Relaxed structures: Fm-3m Ag(111) on Pa-3 SrN2O6(111)

13 cells of Ag(111) on 1 of SrN2O6(111), with [4-1-3] along [10-1]; the film is strained by +4.4% and +4.4% in the plane and −3.4% along its normal. The learned potential PET-MAD placed the film on the substrate, for up to three pairs of terminations. DFT then relaxed up to 6 Å on each side of the interface, with the rest of the substrate held and the rest of the film rigid, and the same atoms of each slab alone.

The interface (Ag65N40O120Sr20), relaxed in r2SCAN+rVV10:
245
Lattice="10.8668 0 0 -5.4334 9.411 0 0 0 48" pbc="T T F"
O 3.215 0.15 7.328
O 9.084 2.728 7.327
O -0.435 4.435 7.291
O 3.958 6.554 7.341
O 1.803 6.835 7.292
O -1.39 7.548 7.299
N -1.194 3.676 7.89
N 2.841 6.573 7.897
N -1.676 8.588 7.892
N 10.862 0.001 9.129
O 0.133 1.245 9.122
O 5.485 1.887 9.112
N 5.423 3.137 9.104
O 4.313 3.709 9.091
O -1.384 3.849 9.14
O 6.475 3.813 9.128
O 2.78 6.302 9.143
O -4.432 8.673 9.148
O -1.418 8.677 9.138
O 4.282 8.912 9.141
Sr 0.001 6.27 9.213
Sr 2.748 1.503 9.458
Sr 8.182 1.635 9.467
Sr 5.358 6.277 9.467
O 1.436 3.828 9.668
O -2.846 6.251 9.669
O 1.385 8.742 9.665
N 1.74 4.094 10.849
N 1.01 8.867 10.85
N -2.757 5.862 10.851
O 1.282 5.104 11.414
O -1.647 5.758 11.405
O 0.363 7.965 11.415
O 6.731 0.505 11.483
O 2.517 3.327 11.482
O 7.064 5.58 11.494
O 1.636 0.548 11.745
O 3.798 0.615 11.715
O 9.589 1.15 11.745
O 8.439 2.986 11.719
O 4.064 5.812 11.722
O 5.077 7.727 11.75
N 2.731 0.372 12.324
N 9.182 2.183 12.321
N 4.389 6.857 12.323
O -1.352 2.412 13.502
O 4.021 7.034 13.502
O -2.668 9.376 13.502
O 4.319 2.55 13.696
O 6.499 2.466 13.696
N 5.433 3.137 13.695
O 5.482 4.396 13.696
Sr 0 0 13.843
Sr 5.433 0 13.843
Sr -2.717 4.705 13.843
Sr 2.717 4.705 13.843
O -0.048 5.015 13.989
N 0 6.274 13.99
O -1.066 6.945 13.989
O 1.114 6.861 13.989
O 8.102 0.035 14.184
O 1.413 2.377 14.184
O 6.786 6.999 14.184
N 1.026 2.545 15.371
N -3.743 7.25 15.371
N 2.717 9.027 15.371
O 0.299 1.678 15.924
O -4.129 8.313 15.924
O 3.831 8.831 15.924
O 1.364 3.58 16.003
O -3.015 6.439 16.003
O 1.651 8.803 16.003
O -1.651 3.745 16.119
O 3.015 6.109 16.119
O -1.364 8.968 16.119
O 5.135 1.459 16.198
O 7.036 3.717 16.198
O 4.129 4.235 16.198
N 4.407 0.592 16.751
N 8.15 3.521 16.751
N 3.743 5.298 16.751
O 4.021 0.76 17.938
O 8.198 3.102 17.938
O 4.081 5.549 17.938
O 1.066 5.603 18.133
O -1.114 5.687 18.133
N 0 6.274 18.132
O 0.048 7.532 18.133
Sr 0 3.137 18.279
Sr 5.433 3.137 18.279
Sr -2.717 7.843 18.279
Sr 2.717 7.843 18.279
N 0 0 18.427
O 1.114 0.587 18.426
O 9.801 0.671 18.426
O 5.385 8.152 18.426
O 6.786 0.725 18.62
O 2.668 3.172 18.62
O 6.846 5.514 18.62
N 7.124 0.976 19.807
N 2.717 2.753 19.807
N 6.46 5.682 19.807
O 7.851 0.165 20.44
O 6.737 2.039 20.361
O 1.651 2.529 20.44
O 3.831 2.557 20.361
O 5.732 4.815 20.361
O 6.798 6.717 20.44
O -1.364 2.694 20.555
O -0.299 4.596 20.634
O 1.603 6.854 20.634
O 3.783 6.882 20.555
O -1.304 7.372 20.634
O -2.418 9.245 20.555
N -1.026 3.729 21.188
N 2.717 6.658 21.188
N -1.691 8.435 21.188
O -1.413 3.897 22.375
O 2.765 6.239 22.375
O -1.352 8.686 22.375
N 0 0 22.568
O 0.048 1.259 22.569
O -4.368 8.74 22.569
O 4.319 8.823 22.569
Sr 2.717 1.569 22.716
Sr 8.15 1.569 22.716
Sr 0 6.274 22.716
Sr 5.433 6.274 22.716
O 5.385 1.878 22.862
N 5.433 3.137 22.863
O 6.548 3.724 22.862
O 4.368 3.808 22.862
O 1.352 3.862 23.057
O -2.765 6.309 23.057
O 1.413 8.651 23.057
N 1.695 4.103 24.235
N -2.735 5.893 24.236
N 1.035 8.826 24.236
O 6.775 0.469 24.842
O 2.454 3.311 24.843
O 1.282 5.136 24.819
O 7.066 5.631 24.841
O -1.627 5.737 24.809
O 0.345 7.952 24.818
O 1.644 0.545 25.096
O 3.811 0.683 25.057
O 9.574 1.15 25.093
O 8.371 2.958 25.054
O 4.128 5.768 25.057
O 5.09 7.711 25.096
N 2.746 0.422 25.672
N 9.131 2.167 25.668
N 4.432 6.821 25.673
O 2.792 0.036 26.862
O 9.447 2.401 26.858
O 4.074 6.981 26.863
Sr -2.7 4.736 27.084
Sr 2.692 4.705 27.088
Sr 0.024 9.391 27.088
Sr -0.001 0.002 27.171
O 1.38 2.433 27.312
O -4.004 7.012 27.307
O 2.644 9.384 27.318
O 4.374 2.475 27.391
O 6.55 2.551 27.396
N 5.44 3.141 27.392
O 5.394 4.398 27.397
O -0.068 5.022 27.549
N 0.007 6.278 27.543
O -1.044 6.966 27.547
O 1.132 6.841 27.55
N 8.063 0.083 28.578
N 1.487 2.381 28.57
N 6.77 6.944 28.565
O 6.961 0.118 29.174
O 9.15 0.159 29.19
O 1.011 1.403 29.184
O 2.069 3.318 29.164
O 7.301 5.978 29.162
O 6.151 7.841 29.176
Ag 9.191 0.526 31.65
Ag 4.232 1.93 31.609
Ag 7.101 2.711 31.608
Ag -0.871 3.433 31.618
Ag 2.072 4.136 31.628
Ag 4.99 4.806 31.615
Ag -2.895 5.571 31.628
Ag 0.005 6.287 31.601
Ag 2.922 6.96 31.622
Ag 5.83 7.72 31.644
Ag -2.036 8.477 31.626
Ag 0.831 9.159 31.63
Ag 1.284 1.209 31.652
Ag -0.404 1.707 33.844
Ag 2.525 2.423 33.848
Ag 6.273 6.039 33.849
Ag 4.176 8.218 33.847
Ag -3.756 8.918 33.846
Ag 4.615 0.26 33.867
Ag 7.524 0.977 33.853
Ag 5.441 3.138 33.861
Ag 8.357 3.876 33.864
Ag 0.423 4.589 33.857
Ag 3.351 5.304 33.863
Ag -1.668 6.763 33.856
Ag 1.262 7.494 33.856
Ag 0.03 0.024 36.106
Ag 2.956 0.748 36.106
Ag 5.881 1.472 36.106
Ag 8.807 2.196 36.106
Ag 0.866 2.919 36.106
Ag 3.791 3.643 36.106
Ag 6.717 4.367 36.106
Ag -1.224 5.091 36.106
Ag 1.702 5.815 36.106
Ag 4.627 6.539 36.106
Ag -3.314 7.263 36.106
Ag -0.388 7.987 36.106
Ag 2.538 8.711 36.106
Ag 9.228 0.506 38.376
Ag 1.287 1.23 38.376
Ag 4.213 1.953 38.376
Ag 7.138 2.677 38.376
Ag -0.803 3.401 38.376
Ag 2.123 4.125 38.376
Ag 5.049 4.849 38.376
Ag -2.893 5.573 38.376
Ag 0.033 6.297 38.376
Ag 2.959 7.021 38.376
Ag 5.884 7.745 38.376
Ag -2.057 8.469 38.376
Ag 0.869 9.193 38.376
Ag 4.629 0.265 40.642
Ag 7.555 0.989 40.642
Ag -0.387 1.713 40.642
Ag 2.539 2.437 40.642
Ag 5.465 3.16 40.642
Ag 8.39 3.884 40.642
Ag 0.449 4.608 40.642
Ag 3.375 5.332 40.642
Ag 6.301 6.056 40.642
Ag -1.64 6.78 40.642
Ag 1.285 7.504 40.642
Ag 4.211 8.228 40.642
Ag -3.73 8.952 40.642

The strained slab of Fm-3m Ag(111) alone (Ag65), relaxed in r2SCAN+rVV10:
65
Lattice="10.8668 0 0 -5.4334 9.411 0 0 0 22.4" pbc="T T F"
Ag 9.189 0.492 6.714
Ag 1.247 1.214 6.715
Ag 4.17 1.938 6.714
Ag 7.096 2.663 6.714
Ag -0.845 3.386 6.715
Ag 2.081 4.109 6.714
Ag 5.007 4.835 6.715
Ag -2.935 5.558 6.715
Ag -0.009 6.28 6.714
Ag 2.919 7.007 6.715
Ag 5.843 7.73 6.715
Ag -2.097 8.452 6.715
Ag 0.827 9.177 6.715
Ag 4.588 0.245 8.948
Ag 7.515 0.968 8.948
Ag -0.426 1.691 8.949
Ag 2.499 2.417 8.949
Ag 5.424 3.139 8.948
Ag 8.348 3.864 8.948
Ag 0.408 4.587 8.949
Ag 3.332 5.312 8.948
Ag 6.258 6.035 8.949
Ag -1.681 6.758 8.949
Ag 1.242 7.482 8.947
Ag 4.17 8.208 8.949
Ag -3.769 8.93 8.948
Ag 0.002 0.011 11.199
Ag 2.928 0.735 11.199
Ag 5.854 1.459 11.199
Ag 8.779 2.183 11.199
Ag 0.838 2.907 11.199
Ag 3.764 3.631 11.199
Ag 6.69 4.355 11.199
Ag -1.252 5.079 11.199
Ag 1.674 5.803 11.199
Ag 4.6 6.527 11.199
Ag -3.341 7.251 11.199
Ag -0.416 7.975 11.199
Ag 2.51 8.698 11.199
Ag 9.2 0.493 13.468
Ag 1.259 1.217 13.468
Ag 4.185 1.941 13.468
Ag 7.111 2.665 13.468
Ag -0.83 3.389 13.468
Ag 2.095 4.113 13.468
Ag 5.021 4.837 13.468
Ag -2.92 5.561 13.468
Ag 0.005 6.285 13.468
Ag 2.931 7.009 13.468
Ag 5.857 7.733 13.468
Ag -2.084 8.457 13.468
Ag 0.841 9.18 13.468
Ag 4.601 0.253 15.734
Ag 7.527 0.977 15.734
Ag -0.414 1.7 15.734
Ag 2.512 2.424 15.734
Ag 5.437 3.148 15.734
Ag 8.363 3.872 15.734
Ag 0.422 4.596 15.734
Ag 3.347 5.32 15.734
Ag 6.273 6.044 15.734
Ag -1.668 6.768 15.734
Ag 1.258 7.492 15.734
Ag 4.183 8.216 15.734
Ag -3.758 8.94 15.734
